Relaxed point defects in TiGeTe6 (C2/m)

Each is one defect in a periodic cell, named by the atoms that it adds and removes. Nearby atoms may have rearranged, and its site needn't be the most stable one. Unless it was free, the lattice is the bulk crystal's, which may come from another functional.

One interstitial Ge atom (Ge11Te60Ti10, charge -4), relaxed in r2SCAN+rVV10:
81
Lattice="-7.1444 9.7897 0.0392 -7.1444 -9.7897 0.0392 -4.4565 0 17.0584" pbc="T T T"
Te -4.99 -3.907 0.334
Te -4.577 0.077 0.258
Te -11.582 1.834 0.322
Te -5.043 3.988 0.328
Te -12.423 -1.943 0.4
Te -6.322 1.89 1.838
Te -6.473 -5.898 1.928
Te -6.559 -1.893 2.002
Te -13.672 0.112 1.971
Te -6.617 5.851 2.068
Ge -8.355 -3.919 2.444
Te -10.786 -1.952 3.007
Te -10.709 -5.897 3.086
Te -3.493 -0.078 3.068
Te -10.649 1.952 3.115
Te -10.764 5.865 3.103
Te -7.162 3.842 4.321
Te -7.202 -7.805 4.394
Ti -12.24 0.024 4.441
Te -7.185 -0.038 4.416
Ti -5.048 1.88 4.4
Te -7.193 7.739 4.409
Ti -12.215 -3.934 4.473
Ti -5.094 -2.003 4.496
Ti -12.237 3.936 4.528
Te -7.175 -3.931 4.909
Te -10.622 -5.904 5.94
Te -10.631 -1.947 5.889
Te -3.499 -0.017 5.95
Te -10.69 1.952 6.026
Te -10.579 5.857 5.968
Ge -5.868 1.916 6.92
Ge -13.045 -3.925 6.953
Ge -13.016 0.01 6.966
Ge -5.768 -1.978 7.061
Ge -12.912 3.913 7.105
Te -14.65 -1.973 7.933
Te -7.453 -0.03 7.94
Te -7.502 3.9 7.893
Te -14.576 1.959 8.043
Te -7.366 -3.916 8.152
Te -11.384 -3.921 9.129
Te -11.348 -0.026 9.132
Te -4.22 1.983 9.118
Te -4.115 -1.926 9.248
Te -11.259 3.912 9.291
Ge -12.989 -1.958 10.112
Ge -5.804 0.012 10.149
Ge -5.863 3.929 10.081
Ge -12.913 1.954 10.217
Ge -5.695 -3.908 10.26
Te -8.2 1.944 11.138
Te -8.088 -5.859 11.188
Te -8.158 -1.977 11.24
Te -15.313 0.052 11.225
Te -8.246 5.895 11.185
Te -11.636 -3.91 12.518
Ti -13.725 -1.942 12.627
Te -11.59 -0.029 12.639
Ti -6.609 3.944 12.614
Te -11.62 -7.777 12.688
Ti -6.534 -3.894 12.739
Ti -6.623 0.038 12.652
Ti -13.705 1.95 12.744
Te -11.583 3.909 12.822
Te -11.613 7.966 12.768
Te -8.128 2.012 14.025
Te -8.067 5.911 14.032
Te -8.11 -5.863 14.057
Te -8.052 -1.941 14.097
Te -15.182 -0.03 14.114
Te -12.08 -1.9 14.94
Te -12.206 -5.924 15.058
Te -5.133 0.051 15.064
Te -12.211 5.804 15.21
Te -12.308 2.005 15.254
Te -13.594 -3.873 16.674
Te -6.439 -1.946 16.742
Te -13.651 -0.126 16.723
Te -6.734 2.058 16.691
Te -14.064 3.91 16.858

One interstitial Te atom (Ge10Te61Ti10, charge +2), relaxed in r2SCAN+rVV10:
81
Lattice="-7.1444 9.7897 0.0392 -7.1444 -9.7897 0.0392 -4.4565 0 17.0584" pbc="T T T"
Te -4.579 0.191 0.245
Te -4.771 -3.921 0.269
Te -5.088 4.013 0.318
Te -12.283 -1.962 0.364
Te -11.75 1.824 0.373
Te -6.22 -5.969 1.79
Te -6.181 -1.88 1.894
Te -6.302 1.931 1.938
Te -13.526 0.089 1.984
Te -6.508 5.903 2.001
Te -8.228 -3.835 2.336
Te -10.656 -5.842 3.113
Te -10.744 -1.848 3.098
Te -3.36 0.001 3.181
Te -10.493 1.965 3.231
Te -10.534 5.87 3.199
Te -7.078 -7.736 4.341
Te -7.076 -0.051 4.316
Te -7.099 3.886 4.29
Ti -4.983 1.925 4.444
Te -7.138 7.89 4.354
Ti -12.18 -3.865 4.457
Ti -4.932 -1.979 4.523
Ti -12.161 0.077 4.501
Ti -12.09 3.928 4.543
Te -7.011 -3.905 4.88
Te -10.589 -5.852 5.928
Te -10.583 -1.933 5.92
Te -3.402 0.021 5.98
Te -10.561 1.962 6.043
Te -10.479 5.87 6.008
Ge -13.065 -3.916 6.935
Ge -5.875 1.922 6.926
Ge -13.008 0.021 6.988
Ge -5.747 -1.95 7.069
Ge -12.885 3.899 7.1
Te -14.647 -1.942 7.937
Te -7.519 3.893 7.856
Te -7.454 -0.031 7.953
Te -14.586 1.983 8.019
Te -7.361 -3.91 8.113
Te -11.402 -3.942 9.116
Te -4.237 1.95 9.117
Te -11.362 -0.037 9.164
Te -4.133 -1.945 9.263
Te -11.275 3.876 9.297
Ge -5.897 3.888 10.036
Ge -13.003 -1.974 10.105
Ge -5.716 -3.931 10.248
Ge -5.826 0 10.154
Ge -12.944 1.928 10.21
Te -8.279 1.899 11.141
Te -8.289 5.862 11.078
Te -8.207 -5.899 11.239
Te -8.228 -2.004 11.217
Te -15.382 0.002 11.227
Ti -6.729 3.881 12.526
Te -11.745 -3.988 12.603
Ti -13.813 -1.985 12.607
Te -11.688 -7.83 12.673
Ti -6.653 -3.941 12.702
Te -11.666 -0.064 12.715
Ti -6.679 0.01 12.657
Ti -13.781 1.921 12.728
Te -11.661 3.878 12.831
Te -11.664 7.859 12.854
Te -8.238 5.87 13.888
Te -8.165 -5.912 14.047
Te -8.178 -1.966 14.024
Te -8.198 1.979 13.972
Te -15.292 -0.05 14.055
Te -12.289 -5.829 14.92
Te -12.208 -1.878 15.019
Te -5.246 0.041 15.11
Te -12.339 5.889 15.134
Te -12.323 1.979 15.186
Te -13.791 -3.917 16.533
Te -6.536 -1.949 16.777
Te -13.666 -0.115 16.762
Te -6.763 2.005 16.767
Te -13.67 3.869 16.844

One interstitial Te atom (Ge10Te61Ti10, charge +4), loosely relaxed in r2SCAN+rVV10:
81
Lattice="-7.1444 9.7897 0.0392 -7.1444 -9.7897 0.0392 -4.4565 0 17.0584" pbc="T T T"
Te -5.24 3.92 0.33
Te -5.03 -3.945 0.36
Te -12.189 -1.956 0.396
Te -5.03 -0.016 0.363
Te -12.148 1.985 0.396
Te -6.418 -5.884 2.032
Te -6.413 -2.013 1.99
Te -13.539 0.044 2.026
Te -6.453 1.879 2.047
Te -6.476 5.942 2.045
Te -10.645 -5.88 2.811
Te -10.581 -1.929 3.039
Te -3.441 -0.026 3.001
Te -10.547 1.984 3.069
Te -10.556 5.84 3.063
Te -7.048 -7.844 4.369
Ti -12.043 -3.912 4.424
Te -7.055 -3.915 4.361
Ti -4.9 -1.997 4.383
Ti -12.039 0.038 4.424
Te -7.039 -0.025 4.364
Ti -4.9 1.945 4.399
Te -7.032 3.914 4.366
Te -7.036 7.864 4.358
Ti -12.052 3.909 4.471
Te -10.364 -5.881 5.647
Te -10.484 -1.976 5.922
Te -3.337 0.011 5.886
Te -10.466 1.957 5.914
Te -10.473 5.87 5.909
Ge -5.582 -1.78 6.898
Ge -12.711 -0.192 6.938
Ge -5.795 1.997 6.926
Ge -12.929 -3.97 6.957
Ge -12.828 3.914 6.993
Te -7.313 -3.82 7.888
Te -14.528 -1.977 7.883
Te -7.397 0.011 7.859
Te -14.47 1.858 7.935
Te -7.444 3.919 7.899
Te -9.373 -5.877 8.566
Te -11.414 -3.819 9.239
Te -4.202 -1.975 9.238
Te -4.275 1.857 9.212
Te -11.288 3.909 9.237
Te -11.352 0.018 9.291
Ge -5.909 3.915 10.146
Ge -5.798 -3.965 10.176
Ge -13.174 -1.765 10.237
Ge -6.016 -0.187 10.199
Ge -12.953 2.01 10.216
Te -8.252 -1.974 11.209
Te -15.397 0.016 11.248
Te -8.263 1.963 11.225
Te -8.273 5.872 11.227
Te -8.375 -5.874 11.487
Ti -6.698 -3.91 12.705
Ti -6.696 0.04 12.713
Ti -13.836 1.952 12.745
Ti -6.686 3.922 12.669
Te -11.684 -7.836 12.78
Te -11.688 -3.91 12.771
Ti -13.843 -1.999 12.752
Te -11.702 -0.033 12.778
Te -11.705 3.913 12.775
Te -11.704 7.857 12.775
Te -8.156 -1.93 14.093
Te -15.298 -0.027 14.134
Te -8.184 1.991 14.073
Te -8.193 5.846 14.073
Te -8.097 -5.88 14.323
Te -12.324 -5.87 15.111
Te -12.342 -2.01 15.15
Te -5.19 0.05 15.108
Te -12.274 1.885 15.094
Te -12.28 5.948 15.093
Te -6.572 -1.948 16.728
Te -6.568 1.983 16.741
Te -13.735 -3.945 16.785
Te -13.708 -0.009 16.779
Te -13.502 3.911 16.807

One interstitial Te atom (Ge10Te61Ti10, charge -2), relaxed in r2SCAN+rVV10:
81
Lattice="-7.1444 9.7897 0.0392 -7.1444 -9.7897 0.0392 -4.4565 0 17.0584" pbc="T T T"
Te -4.771 -3.919 0.278
Te -4.668 0.105 0.306
Te -12.445 -1.91 0.442
Te -11.571 1.821 0.379
Te -5.088 3.956 0.353
Te -6.229 -6.005 1.71
Te -6.353 -1.872 1.84
Te -6.391 1.903 1.927
Te -13.729 0.174 2.057
Te -6.618 5.884 2.068
Te -8.274 -3.959 2.371
Te -10.856 -1.911 3.02
Te -3.443 -0.032 3.116
Te -3.647 3.853 3.065
Te -10.566 1.89 3.191
Te -10.632 5.853 3.163
Te -7.182 3.831 4.34
Te -7.168 -7.785 4.404
Te -7.151 -0.08 4.396
Ti -5.054 1.874 4.443
Te -7.22 7.743 4.426
Ti -12.238 -3.927 4.482
Ti -5.012 -1.973 4.486
Ti -12.243 0.021 4.483
Ti -12.149 3.878 4.516
Te -7.045 -3.948 4.886
Te -10.63 -5.894 5.949
Te -10.635 -1.968 5.896
Te -3.447 -0.011 5.963
Te -10.537 5.844 5.987
Te -10.641 1.938 6.055
Ge -5.871 1.915 6.947
Ge -13.064 -3.926 6.96
Ge -5.753 -1.947 7.048
Ge -13.02 0.004 6.99
Ge -12.902 3.883 7.097
Te -7.46 -0.04 7.942
Te -7.508 3.881 7.909
Te -14.65 -1.96 7.955
Te -7.368 -3.918 8.12
Te -14.575 1.958 8.056
Te -11.384 -3.922 9.126
Te -4.221 1.974 9.131
Te -11.349 -0.02 9.153
Te -4.139 -1.924 9.257
Te -11.277 3.91 9.291
Ge -12.979 -1.959 10.113
Ge -5.857 3.92 10.075
Ge -5.723 -3.906 10.247
Ge -5.82 0.008 10.16
Ge -12.915 1.952 10.235
Te -8.247 5.891 11.094
Te -8.132 -5.86 11.211
Te -8.19 -1.97 11.241
Te -8.242 1.946 11.154
Te -15.35 0.054 11.256
Te -11.669 -3.908 12.57
Ti -13.78 -1.937 12.603
Ti -6.668 3.938 12.581
Te -11.653 -7.765 12.725
Ti -6.577 -3.884 12.726
Te -11.605 -0.018 12.689
Ti -6.644 0.035 12.662
Ti -13.722 1.962 12.753
Te -11.612 3.941 12.796
Te -11.636 7.961 12.751
Te -8.189 5.916 13.92
Te -8.158 2.015 14.012
Te -8.126 -5.86 14.057
Te -8.089 -1.931 14.086
Te -15.206 -0.018 14.114
Te -12.158 -1.961 14.91
Te -12.307 -5.868 15.026
Te -5.166 0.067 15.085
Te -12.295 2 15.236
Te -12.23 5.842 15.173
Te -13.83 -3.841 16.588
Te -6.472 -1.93 16.741
Te -13.55 -0.127 16.726
Te -6.653 2.087 16.688
Te -13.964 3.88 16.838

One interstitial Te atom (Ge10Te61Ti10, charge -4), loosely relaxed in r2SCAN+rVV10:
81
Lattice="-7.1444 9.7897 0.0392 -7.1444 -9.7897 0.0392 -4.4565 0 17.0584" pbc="T T T"
Te -4.541 -3.964 0.267
Te -4.601 0.194 0.293
Te -11.645 1.744 0.347
Te -5.215 3.948 0.346
Te -12.536 -1.882 0.44
Te -6.35 -6.072 1.737
Te -6.3 -1.89 1.733
Te -6.492 1.922 1.979
Te -13.782 0.183 2.122
Te -6.67 5.908 2.061
Te -8.238 -3.938 2.312
Te -10.874 -1.906 3
Te -3.683 3.89 3.009
Te -3.496 0.006 3.078
Te -10.641 1.885 3.151
Te -10.688 5.816 3.151
Te -7.163 -0.026 4.426
Ti -5.077 1.91 4.442
Te -7.199 3.874 4.402
Te -7.24 7.77 4.425
Ti -12.253 -3.912 4.469
Ti -5.044 -1.958 4.459
Ti -12.247 0.021 4.512
Ti -12.213 3.84 4.521
Te -7.21 -7.883 4.575
Te -7.075 -3.942 4.852
Te -10.625 -5.882 5.916
Te -10.615 -1.964 5.886
Te -3.489 -0.017 5.963
Te -10.646 1.948 6.042
Te -10.605 5.854 6.011
Ge -13.067 -3.92 6.954
Ge -5.752 -1.945 7.04
Ge -13 0.017 7.021
Ge -5.862 1.923 6.952
Ge -12.895 3.889 7.113
Te -14.657 -1.958 7.946
Te -7.515 3.9 7.88
Te -7.453 -0.025 7.95
Te -7.366 -3.919 8.123
Te -14.573 1.953 8.053
Te -11.382 -3.925 9.121
Te -4.204 1.982 9.139
Te -11.31 -0.018 9.184
Te -4.132 -1.907 9.254
Te -11.257 3.905 9.308
Ge -12.966 -1.952 10.098
Ge -5.861 3.915 10.062
Ge -5.817 0.018 10.165
Ge -12.895 1.951 10.235
Ge -5.714 -3.899 10.254
Te -8.248 5.899 11.079
Te -8.08 -5.857 11.205
Te -8.136 -1.966 11.206
Te -8.215 1.95 11.165
Te -15.33 0.053 11.252
Te -11.636 -3.918 12.51
Ti -13.75 -1.953 12.592
Te -11.577 -0.064 12.639
Ti -6.647 3.953 12.569
Te -11.631 -7.716 12.7
Ti -6.557 -3.882 12.748
Ti -6.607 0.054 12.68
Ti -13.667 1.935 12.754
Te -11.582 3.954 12.835
Te -11.618 7.96 12.756
Te -8.176 5.919 13.919
Te -8.07 -5.897 14.075
Te -8.086 -1.92 14.082
Te -15.152 -0.036 14.124
Te -8.089 2.027 14.062
Te -12.12 -1.992 14.898
Te -12.228 -5.856 14.976
Te -5.126 -0.016 15.108
Te -12.214 1.957 15.219
Te -12.293 5.851 15.256
Te -13.845 -3.826 16.596
Te -13.498 -0.151 16.707
Te -6.552 2.091 16.662
Te -6.771 -1.953 16.809
Te -13.957 3.842 16.857

Ti in place of one Ge atom (Ge9Te60Ti11, charge +2), loosely relaxed in r2SCAN+rVV10:
80
Lattice="-7.1444 9.7897 0.0392 -7.1444 -9.7897 0.0392 -4.4565 0 17.0584" pbc="T T T"
Te -4.997 -3.891 0.386
Te -12.061 -2.009 0.411
Te -5.011 -0.006 0.354
Te -12.071 2.011 0.411
Te -5.011 3.884 0.368
Te -13.543 -0.008 1.884
Te -6.422 -5.821 2.014
Te -6.388 -1.933 2.041
Te -6.382 1.919 2.036
Te -6.418 5.802 2.002
Te -10.555 -2.021 3.039
Te -10.57 2 3.047
Te -10.537 -5.911 3.144
Te -3.389 -0.001 3.111
Te -10.531 5.903 3.154
Ti -12.027 -0.021 4.276
Te -7.063 -3.921 4.364
Te -7.068 0.001 4.381
Te -7.06 3.925 4.36
Te -6.969 7.904 4.441
Te -6.959 -7.917 4.459
Ti -12.076 -3.937 4.476
Ti -4.919 -1.949 4.47
Ti -4.92 1.947 4.47
Ti -12.076 3.934 4.481
Te -3.35 0.002 5.923
Te -10.493 -5.859 5.96
Te -10.632 -1.879 5.999
Te -10.63 1.867 6.002
Te -10.497 5.859 5.971
Ti -12.839 0.021 6.923
Ge -12.91 -3.935 6.982
Ge -5.803 -1.955 6.969
Ge -5.806 1.963 6.972
Ge -12.913 3.95 6.986
Te -7.434 -3.906 7.931
Te -14.506 -1.907 7.937
Te -7.43 0.003 7.936
Te -14.521 1.917 7.95
Te -7.434 3.923 7.93
Te -11.318 -3.943 9.197
Te -4.184 -1.957 9.172
Te -11.254 0.005 9.188
Te -4.181 1.955 9.172
Te -11.321 3.94 9.199
Ge -5.822 -3.91 10.135
Ge -5.815 0.001 10.136
Ge -5.822 3.912 10.135
Ge -12.892 -1.94 10.152
Ge -12.902 1.948 10.153
Te -8.249 -5.891 11.206
Te -8.262 -1.968 11.172
Te -8.265 1.96 11.181
Te -8.244 5.883 11.203
Te -15.379 -0.004 11.257
Ti -6.691 -3.918 12.644
Ti -6.711 -0.004 12.629
Ti -6.689 3.913 12.646
Ti -13.815 -1.955 12.694
Ti -13.818 1.95 12.7
Te -11.708 -7.849 12.78
Te -11.715 -3.921 12.752
Te -11.697 -0.009 12.833
Te -11.721 3.9 12.752
Te -11.708 7.828 12.776
Te -8.208 -5.877 14.01
Te -8.233 -1.96 13.982
Te -8.228 1.957 13.99
Te -8.208 5.875 14.006
Te -15.339 -0.004 14.076
Te -5.24 0.005 15.047
Te -12.37 -5.88 15.147
Te -12.342 -1.957 15.137
Te -12.344 1.963 15.143
Te -12.373 5.894 15.144
Te -13.705 -3.913 16.817
Te -6.635 -1.97 16.751
Te -13.678 -0.009 16.806
Te -6.617 1.959 16.753
Te -13.708 3.908 16.812

Ti in place of one Ge atom (Ge9Te60Ti11, charge -2), relaxed in r2SCAN+rVV10:
80
Lattice="-7.1444 9.7897 0.0392 -7.1444 -9.7897 0.0392 -4.4565 0 17.0584" pbc="T T T"
Te -4.63 -3.889 0.352
Te -11.966 -2.017 0.395
Te -4.981 0.018 0.38
Te -12.204 2.08 0.407
Te -4.978 3.868 0.366
Te -6.288 -2.034 1.911
Te -13.516 -0.018 1.877
Te -6.354 5.809 1.98
Te -6.567 -5.778 2.102
Te -6.424 1.911 2.055
Te -10.64 2.066 2.975
Te -10.512 -2.063 3.072
Te -3.39 -0.028 3.138
Te -10.552 -5.933 3.158
Te -10.573 5.825 3.184
Ti -11.961 -0.016 4.186
Te -7.098 -0.02 4.313
Te -7.087 3.925 4.349
Te -7.127 -3.952 4.416
Ti -4.963 -1.993 4.442
Ti -12.095 -3.94 4.503
Ti -4.953 1.936 4.465
Ti -12.186 3.87 4.521
Te -6.979 7.894 4.453
Te -14.153 1.697 4.682
Te -3.414 -0.025 5.943
Te -10.528 -5.879 5.974
Te -10.661 -1.909 6.036
Te -10.653 1.873 5.979
Te -10.608 5.845 6.031
Ti -12.932 -0.015 6.638
Ge -5.874 -1.973 6.939
Ge -5.873 1.961 6.944
Ge -13.012 -3.904 7.004
Ge -13.013 3.858 7.044
Te -7.486 0.003 7.921
Te -7.499 3.897 7.91
Te -7.465 -3.914 7.967
Te -14.547 -1.915 7.98
Te -14.531 1.879 8.061
Te -4.235 -1.932 9.132
Te -11.373 0.024 9.134
Te -4.235 1.978 9.137
Te -11.37 -3.916 9.197
Te -11.345 3.927 9.228
Ge -5.822 -3.904 10.146
Ge -5.859 0.012 10.122
Ge -5.865 3.925 10.117
Ge -12.942 -1.905 10.166
Ge -12.929 1.944 10.222
Te -8.217 -5.857 11.227
Te -8.222 -1.944 11.18
Te -8.257 1.97 11.23
Te -8.249 5.908 11.211
Te -15.38 0.03 11.278
Ti -6.674 3.928 12.628
Te -11.672 -7.723 12.65
Te -11.663 -3.897 12.745
Ti -6.654 -3.861 12.66
Ti -13.8 -1.948 12.698
Ti -6.62 0.032 12.653
Ti -13.791 1.984 12.721
Te -11.648 7.882 12.684
Te -11.644 0.019 12.789
Te -11.653 3.97 12.815
Te -8.144 -5.826 14.047
Te -8.153 -1.902 14.043
Te -15.293 0.02 14.101
Te -8.092 1.964 14.092
Te -8.154 5.881 14.054
Te -12.27 -5.887 15.04
Te -12.314 -1.972 15.122
Te -5.059 -0.089 15.05
Te -12.28 1.948 15.101
Te -12.359 5.921 15.153
Te -6.436 1.929 16.709
Te -13.727 -3.923 16.776
Te -6.815 -1.98 16.762
Te -13.641 0.008 16.804
Te -13.65 3.921 16.794

Ti in place of one Ge atom (Ge9Te60Ti11, charge -4), relaxed in r2SCAN+rVV10:
80
Lattice="-7.1444 9.7897 0.0392 -7.1444 -9.7897 0.0392 -4.4565 0 17.0584" pbc="T T T"
Te -4.463 -3.847 0.293
Te -11.957 -2.02 0.371
Te -5.203 -0.03 0.391
Te -12.176 2.093 0.374
Te -4.933 3.832 0.384
Te -6.508 -2.048 1.937
Te -13.567 -0.045 1.913
Te -6.369 5.817 1.917
Te -6.552 -5.736 1.993
Te -6.509 1.956 2.079
Te -10.689 2.066 2.948
Te -3.547 -0.02 3.042
Te -10.553 -2.039 3.078
Te -10.588 -5.933 3.156
Te -10.627 5.898 3.15
Ti -12.007 0.008 4.185
Te -7.132 3.964 4.349
Te -7.187 -3.948 4.417
Ti -5.072 -1.96 4.417
Te -7.16 0.093 4.436
Ti -12.146 -3.935 4.481
Ti -5.005 1.944 4.476
Ti -12.233 3.893 4.475
Te -7.024 7.916 4.496
Te -14.21 1.719 4.67
Te -3.454 -0.023 5.892
Te -10.572 -5.861 5.987
Te -10.721 -1.885 6.036
Te -10.725 1.872 5.985
Te -10.702 5.846 6.03
Ti -13.014 -0.016 6.62
Ge -5.881 -1.972 6.943
Ge -13.059 -3.905 6.987
Ge -5.885 1.941 6.957
Ge -13.037 3.854 7.02
Te -7.508 0.005 7.911
Te -7.522 3.886 7.904
Te -7.464 -3.909 7.976
Te -14.59 -1.918 7.962
Te -14.553 1.869 8.06
Te -4.227 -1.923 9.123
Te -11.404 -0.006 9.082
Te -11.404 -3.927 9.175
Te -4.23 1.97 9.167
Te -11.36 3.91 9.199
Ge -12.977 -1.916 10.145
Ge -5.865 0.013 10.116
Ge -5.894 3.913 10.11
Ge -5.812 -3.914 10.153
Ge -12.934 1.929 10.212
Te -8.138 -5.873 11.168
Te -8.198 -1.971 11.186
Te -8.27 1.954 11.229
Te -8.251 5.882 11.185
Te -15.365 0.033 11.28
Te -11.671 -7.737 12.625
Ti -6.615 0.027 12.636
Ti -6.685 3.92 12.635
Te -11.657 -3.948 12.705
Ti -6.614 -3.877 12.684
Ti -13.81 -1.969 12.658
Te -11.641 -0.106 12.693
Ti -13.713 1.96 12.735
Te -11.629 7.903 12.674
Te -11.627 3.958 12.779
Te -8.132 -5.86 14.026
Te -8.112 -1.903 14.056
Te -15.2 0.025 14.141
Te -8.074 1.942 14.11
Te -8.126 5.874 14.085
Te -12.236 -1.948 15.002
Te -5.001 -0.086 14.993
Te -12.279 -5.881 15.059
Te -12.227 2.043 15.166
Te -12.338 5.87 15.203
Te -6.698 -1.928 16.747
Te -6.447 1.932 16.723
Te -13.809 -3.893 16.762
Te -13.519 0.009 16.761
Te -14.001 3.936 16.81

Ti in place of one Ge atom (Ge9Te60Ti11, charge +1, atomic moments summing to 0.9 μB), loosely relaxed in r2SCAN+rVV10:
80
Lattice="-7.1444 9.7897 0.0392 -7.1444 -9.7897 0.0392 -4.4565 0 17.0584" pbc="T T T"
Te -5.032 -3.891 0.39
Te -12.037 -2.037 0.387
Te -4.983 -0.01 0.373
Te -12.048 2.032 0.385
Te -5.027 3.88 0.382
Te -13.461 -0.006 1.9
Te -6.415 -5.789 2.012
Te -6.373 1.905 2.048
Te -6.415 5.776 2.002
Te -6.384 -1.916 2.051
Te -10.542 -2.072 2.991
Te -10.549 2.056 2.99
Te -3.394 -0.004 3.138
Te -10.53 -5.927 3.168
Te -10.525 5.916 3.173
Ti -11.895 -0.011 4.205
Te -7.07 -3.937 4.367
Te -7.08 0 4.392
Te -7.074 3.937 4.36
Ti -12.087 -3.939 4.488
Ti -4.929 -1.952 4.485
Te -14.09 -1.822 4.523
Te -14.083 1.815 4.528
Ti -4.929 1.944 4.487
Ti -12.082 3.931 4.494
Te -10.502 -5.856 5.974
Te -10.636 -1.877 5.988
Te -3.375 -0.001 5.951
Te -10.631 1.866 5.985
Te -10.499 5.853 5.977
Ti -12.985 0.001 6.717
Ge -12.965 -3.911 7.003
Ge -5.824 -1.964 6.984
Ge -5.825 1.962 6.987
Ge -12.968 3.91 7.005
Te -7.448 -3.911 7.949
Te -7.444 -0.003 7.947
Te -14.54 -1.934 7.997
Te -14.549 1.934 7.993
Te -7.449 3.914 7.95
Te -11.342 0.002 9.101
Te -11.334 -3.924 9.197
Te -4.195 -1.96 9.178
Te -4.195 1.958 9.18
Te -11.336 3.923 9.198
Ge -5.815 -3.927 10.144
Ge -5.822 0.001 10.149
Ge -5.818 3.929 10.144
Ge -12.91 -1.922 10.171
Ge -12.918 1.926 10.166
Te -8.251 -5.886 11.209
Te -8.273 -1.963 11.19
Te -8.274 1.963 11.191
Te -8.248 5.887 11.212
Te -15.383 -0.001 11.254
Ti -6.693 -3.914 12.642
Ti -6.719 0.002 12.645
Ti -6.692 3.917 12.644
Ti -13.804 -1.954 12.682
Ti -13.805 1.958 12.678
Te -11.711 -7.855 12.773
Te -11.678 -3.95 12.77
Te -11.658 -0.003 12.765
Te -11.68 3.937 12.767
Te -11.716 7.849 12.77
Te -8.176 -5.883 14.022
Te -8.229 -1.968 14
Te -8.224 1.974 14.005
Te -8.176 5.885 14.024
Te -15.298 0.004 14.08
Te -12.368 -5.885 15.108
Te -12.329 -1.949 15.093
Te -5.274 0.003 15.092
Te -12.333 1.955 15.091
Te -12.367 5.887 15.108
Te -13.657 -3.904 16.799
Te -6.61 -1.978 16.781
Te -13.652 -0.003 16.791
Te -6.618 1.973 16.785
Te -13.668 3.901 16.79

Ti in place of one Ge atom (Ge9Te60Ti11, charge -1, atomic moments summing to 0.7 μB), loosely relaxed in r2SCAN+rVV10:
80
Lattice="-7.1444 9.7897 0.0392 -7.1444 -9.7897 0.0392 -4.4565 0 17.0584" pbc="T T T"
Te -4.768 -3.888 0.376
Te -11.987 -2.024 0.394
Te -4.971 0.02 0.377
Te -12.151 2.045 0.392
Te -5.002 3.874 0.368
Te -13.49 -0.031 1.899
Te -6.31 -1.978 1.956
Te -6.408 1.912 2.05
Te -6.356 5.798 1.995
Te -6.478 -5.792 2.07
Te -10.606 2.064 2.992
Te -10.514 -2.078 3.061
Te -3.375 -0.022 3.144
Te -10.551 -5.92 3.162
Te -10.557 5.858 3.196
Ti -11.936 -0.02 4.196
Te -7.094 -0.009 4.327
Te -7.086 3.925 4.347
Te -7.1 -3.941 4.38
Te -6.978 7.906 4.449
Ti -12.095 -3.936 4.509
Ti -4.951 -1.974 4.46
Ti -4.942 1.937 4.466
Ti -12.146 3.888 4.525
Te -14.135 1.757 4.603
Te -3.403 -0.018 5.946
Te -10.528 -5.876 5.975
Te -10.65 -1.911 6.029
Te -10.637 1.884 5.982
Te -10.58 5.851 6.027
Ti -12.928 0.002 6.626
Ge -13.008 -3.898 7.007
Ge -5.865 -1.97 6.955
Ge -5.865 1.958 6.95
Ge -13.012 3.87 7.037
Te -7.475 0.005 7.933
Te -7.487 3.895 7.928
Te -7.471 -3.906 7.962
Te -14.545 -1.905 7.968
Te -14.547 1.891 8.028
Te -4.23 -1.947 9.15
Te -11.37 0.016 9.118
Te -4.229 1.971 9.145
Te -11.363 -3.916 9.195
Te -11.352 3.923 9.219
Ge -5.831 -3.913 10.143
Ge -5.848 0.007 10.13
Ge -5.85 3.931 10.123
Ge -12.943 -1.908 10.153
Ge -12.938 1.931 10.194
Te -8.236 -5.867 11.231
Te -8.24 -1.947 11.191
Te -8.266 1.965 11.231
Te -8.248 5.9 11.21
Te -15.388 0.016 11.269
Ti -6.676 3.925 12.636
Te -11.676 -7.784 12.701
Te -11.667 -3.909 12.748
Ti -6.675 -3.883 12.656
Ti -13.805 -1.948 12.686
Ti -6.656 0.019 12.654
Ti -13.799 1.969 12.706
Te -11.674 7.856 12.725
Te -11.644 0.011 12.78
Te -11.662 3.955 12.799
Te -8.158 -5.853 14.043
Te -8.173 -1.926 14.035
Te -8.16 5.882 14.04
Te -15.303 0.012 14.093
Te -8.136 1.971 14.064
Te -12.295 -5.862 15.067
Te -12.308 -1.952 15.104
Te -5.157 -0.033 15.071
Te -12.294 1.948 15.098
Te -12.359 5.883 15.136
Te -6.477 1.967 16.744
Te -13.685 -3.912 16.775
Te -6.738 -1.99 16.767
Te -13.641 0.002 16.795
Te -13.639 3.909 16.801
